Relaxed structures from a DFT study of SnCl4 adsorbed on bare W(110)

They can include metastable forms and reference structures, such as a clean host or a free molecule. Learned potentials proposed many of the starting structures, and made any amorphous part.

A slab (Cl4SnW64), relaxed in r2SCAN+rVV10 with the first 32 atoms held:
69
Lattice="10.9511 0 0 -3.6504 10.3248 0 0 0 28" pbc="T T F"
W 0.913 1.291 5
W 3.65 1.291 5
W 6.388 1.291 5
W 9.126 1.291 5
W 0 3.872 5
W 2.738 3.872 5
W 5.476 3.872 5
W 8.213 3.872 5
W -0.913 6.453 5
W 1.825 6.453 5
W 4.563 6.453 5
W 7.301 6.453 5
W -1.825 9.034 5
W 0.913 9.034 5
W 3.65 9.034 5
W 6.388 9.034 5
W 0 0 7.235
W 2.738 0 7.235
W 5.476 0 7.235
W 8.213 0 7.235
W -0.913 2.581 7.235
W 1.825 2.581 7.235
W 4.563 2.581 7.235
W 7.301 2.581 7.235
W -1.825 5.162 7.235
W 0.913 5.162 7.235
W 3.65 5.162 7.235
W 6.388 5.162 7.235
W -2.738 7.744 7.235
W 0 7.744 7.235
W 2.738 7.744 7.235
W 5.476 7.744 7.235
W 0.921 1.286 9.494
W 3.662 1.288 9.481
W 6.392 1.297 9.489
W 9.13 1.281 9.497
W 0.01 3.874 9.477
W 2.746 3.873 9.479
W 5.497 3.873 9.462
W 8.228 3.867 9.488
W -0.915 6.445 9.48
W 7.303 6.436 9.452
W 1.838 6.454 9.457
W 4.566 6.453 9.471
W -1.835 9.03 9.477
W 0.891 9.026 9.46
W 3.644 9.045 9.473
W 6.384 9.029 9.485
W 1.829 2.6 11.642
W 6.394 5.143 11.62
W 3.652 5.16 11.623
W -2.724 7.721 11.644
W 0.062 7.742 11.595
W 2.748 7.727 11.618
W 5.461 7.724 11.623
W 1.84 10.268 11.645
W 10.901 0.015 11.7
W -0.86 2.607 11.705
W 4.556 2.61 11.651
W 7.281 2.58 11.684
W 0.956 5.156 11.662
W 9.076 5.227 11.657
W -0.86 10.311 11.728
W 4.588 10.26 11.706
Cl 6.678 0.813 13.631
Cl 3.127 1.784 13.603
Cl -0.549 4.488 13.58
Cl -2.353 9.286 13.561
Sn 9.658 1.152 14.043

A slab (Cl4SnW64), relaxed in r2SCAN+rVV10 with the first 32 atoms held:
69
Lattice="10.9511 0 0 -3.6504 10.3248 0 0 0 28" pbc="T T F"
W 0.913 1.291 5
W 3.65 1.291 5
W 6.388 1.291 5
W 9.126 1.291 5
W 0 3.872 5
W 2.738 3.872 5
W 5.476 3.872 5
W 8.213 3.872 5
W -0.913 6.453 5
W 1.825 6.453 5
W 4.563 6.453 5
W 7.301 6.453 5
W -1.825 9.034 5
W 0.913 9.034 5
W 3.65 9.034 5
W 6.388 9.034 5
W 0 0 7.235
W 2.738 0 7.235
W 5.476 0 7.235
W 8.213 0 7.235
W -0.913 2.581 7.235
W 1.825 2.581 7.235
W 4.563 2.581 7.235
W 7.301 2.581 7.235
W -1.825 5.162 7.235
W 0.913 5.162 7.235
W 3.65 5.162 7.235
W 6.388 5.162 7.235
W -2.738 7.744 7.235
W 0 7.744 7.235
W 2.738 7.744 7.235
W 5.476 7.744 7.235
W 7.305 6.468 9.443
W 0.913 1.286 9.488
W 3.641 1.279 9.469
W 6.387 1.296 9.485
W 9.114 1.31 9.467
W 0.004 3.859 9.459
W 2.741 3.862 9.493
W 5.482 3.869 9.469
W 8.215 3.879 9.478
W -0.898 6.447 9.486
W 1.826 6.441 9.486
W 4.558 6.464 9.493
W -1.82 9.019 9.457
W 0.916 9.017 9.488
W 3.66 9.034 9.477
W 6.382 9.044 9.486
W 10.949 -0.001 11.613
W 10.021 2.571 11.627
W 6.429 5.228 11.64
W 9.128 5.151 11.61
W -2.73 7.752 11.61
W 1.839 10.319 11.607
W 8.192 0.023 11.678
W 4.535 2.518 11.708
W 7.286 2.534 11.705
W 1.752 2.631 11.671
W 0.95 5.129 11.666
W 3.702 5.122 11.663
W 2.756 7.732 11.717
W 5.53 7.717 11.662
W -0.039 7.8 11.67
W -0.892 10.301 11.665
Cl 2.965 1.626 13.572
Cl 1.193 6.81 13.577
Cl 4.297 8.655 13.589
Sn 5.688 3.933 13.819
Cl 5.035 3.515 16.034

A slab (Cl4SnW64), relaxed in rev-vdW-DF2 with the first 32 atoms held:
69
Lattice="10.9873 0 0 -3.6624 10.3589 0 0 0 28.0924" pbc="T T F"
W 0.916 1.295 5.016
W 3.662 1.295 5.016
W 6.409 1.295 5.016
W 9.156 1.295 5.016
W 0 3.885 5.016
W 2.747 3.885 5.016
W 5.494 3.885 5.016
W 8.24 3.885 5.016
W -0.916 6.474 5.016
W 1.831 6.474 5.016
W 4.578 6.474 5.016
W 7.325 6.474 5.016
W -1.831 9.064 5.016
W 0.916 9.064 5.016
W 3.662 9.064 5.016
W 6.409 9.064 5.016
W 0 0 7.259
W 2.747 0 7.259
W 5.494 0 7.259
W 8.24 0 7.259
W -0.916 2.59 7.259
W 1.831 2.59 7.259
W 4.578 2.59 7.259
W 7.325 2.59 7.259
W -1.831 5.179 7.259
W 0.916 5.179 7.259
W 3.662 5.179 7.259
W 6.409 5.179 7.259
W -2.747 7.77 7.259
W 0 7.77 7.259
W 2.747 7.77 7.259
W 5.494 7.77 7.259
W 0.907 1.29 9.49
W 3.675 1.28 9.524
W 6.407 1.295 9.511
W 9.151 1.302 9.515
W 0.001 3.888 9.499
W 2.754 3.875 9.504
W 5.493 3.884 9.511
W 8.259 3.889 9.487
W -0.904 6.461 9.495
W 1.835 6.468 9.517
W 4.58 6.478 9.5
W 7.329 6.48 9.5
W -1.829 9.056 9.511
W 0.917 9.053 9.512
W 3.65 9.063 9.5
W 6.417 9.072 9.496
W 6.471 5.163 11.647
W 2.678 0.022 11.677
W 1.807 2.54 11.659
W 7.29 2.628 11.684
W 10.032 2.597 11.704
W 4.522 2.663 11.747
W -1.813 5.155 11.662
W 0.92 5.169 11.707
W 3.712 5.2 11.73
W 0.033 7.718 11.693
W 5.524 7.744 11.678
W 8.21 7.742 11.659
W 2.742 7.804 11.68
W -3.601 10.31 11.694
W 4.601 10.346 11.664
W 1.902 10.346 11.758
Cl 9.737 0.846 13.615
Cl 5.908 1.755 13.638
Cl 4.037 7.029 13.633
Cl 0.242 9.427 13.604
Sn 2.642 3.78 13.968

A slab (Cl4SnW64), relaxed in vdW-DF2 with the first 32 atoms held:
69
Lattice="11.2424 0 0 -3.7475 10.5994 0 0 0 28.7448" pbc="T T F"
W 0.937 1.325 5.133
W 3.747 1.325 5.133
W 6.558 1.325 5.133
W 9.369 1.325 5.133
W 0 3.975 5.133
W 2.811 3.975 5.133
W 5.622 3.975 5.133
W 8.431 3.975 5.133
W -0.937 6.625 5.133
W 1.873 6.625 5.133
W 4.684 6.625 5.133
W 7.495 6.625 5.133
W -1.874 9.274 5.133
W 0.937 9.274 5.133
W 3.747 9.274 5.133
W 6.558 9.274 5.133
W 0 0 7.428
W 2.811 0 7.428
W 5.622 0 7.428
W 8.431 0 7.428
W -0.937 2.65 7.428
W 1.873 2.65 7.428
W 4.684 2.65 7.428
W 7.495 2.65 7.428
W -1.874 5.299 7.428
W 0.937 5.299 7.428
W 3.747 5.299 7.428
W 6.558 5.299 7.428
W -2.811 7.95 7.428
W 0 7.95 7.428
W 2.811 7.95 7.428
W 5.622 7.95 7.428
W 0.929 1.317 9.711
W 6.553 1.325 9.743
W 9.363 1.331 9.743
W 0 3.974 9.724
W 2.819 3.968 9.734
W 5.621 3.974 9.732
W 8.449 3.978 9.71
W -0.923 6.613 9.72
W 1.876 6.622 9.74
W 4.684 6.63 9.725
W 7.499 6.631 9.72
W -1.871 9.268 9.735
W 0.94 9.264 9.743
W 3.737 9.272 9.721
W 6.566 9.283 9.721
W 3.755 1.313 9.75
W 1.852 2.595 11.941
W -1.858 5.277 11.933
W 6.616 5.289 11.915
W 5.651 7.919 11.947
W 8.389 7.918 11.926
W 4.703 10.594 11.926
W 2.727 0.022 11.953
W 4.627 2.735 12.022
W 7.467 2.71 11.962
W 10.271 2.672 11.971
W 0.938 5.29 11.979
W 3.797 5.305 12.001
W 0.033 7.877 11.972
W 2.797 7.988 11.959
W -3.674 10.546 11.97
W 1.972 10.577 12.006
Cl 9.975 0.811 13.994
Cl 6.035 1.813 14.016
Cl 4.115 7.317 14.039
Cl 0.149 9.63 13.996
Sn 2.67 3.885 14.321
